Relaxed crystal structures

ZrRhP (F-43m), relaxed in r2SCAN:
{"group": "F-43m", "cell": {"a": 5.96}, "sites": [["Zr", "4a", 0, 0, 0], ["P", "4b", 0.5, 0.5, 0.5], ["Rh", "4c", 0.25, 0.25, 0.25]]}

RhSeCl (P63mc), relaxed in r2SCAN:
{"group": "P6_3mc", "cell": {"a": 3.515, "c": 12.37}, "sites": [["Rh", "2b", "1/3", "2/3", 0], ["Se", "2a", 0, 0, 0.1042], ["Cl", "2b", "1/3", "2/3", 0.3787]]}

RhSCl (F-43m), relaxed in r2SCAN:
{"group": "F-43m", "cell": {"a": 10.046}, "sites": [["Rh", "16e", 0.6296, 0.6296, 0.6296], ["S", "16e", 0.8567, 0.8567, 0.8567], ["Cl", "16e", 0.3811, 0.3811, 0.3811]]}

RhSCl (P63mc), relaxed in r2SCAN:
{"group": "P6_3mc", "cell": {"a": 3.397, "c": 12.298}, "sites": [["Rh", "2b", "1/3", "2/3", 0], ["S", "2a", 0, 0, 0.0965], ["Cl", "2b", "1/3", "2/3", 0.3728]]}

RhPS (R3), relaxed in r2SCAN:
{"group": "R3", "cell": {"a": 8.014, "c": 9.81}, "sites": [["Rh", "3a", 0, 0, 0.007], ["Rh", "9b", 0.1556, 0.8289, 0.3362], ["P", "3a", 0, 0, 0.3896], ["P", "9b", 0.7622, 0.0186, 0.133], ["S", "3a", 0, 0, 0.6094], ["S", "9b", 0.2411, 0.9788, 0.8718]]}

RhOF (F-43m), relaxed in r2SCAN:
{"group": "F-43m", "cell": {"a": 8.812}, "sites": [["Rh", "16e", 0.6305, 0.6305, 0.6305], ["O", "16e", 0.8532, 0.8532, 0.8532], ["F", "16e", 0.3901, 0.3901, 0.3901]]}
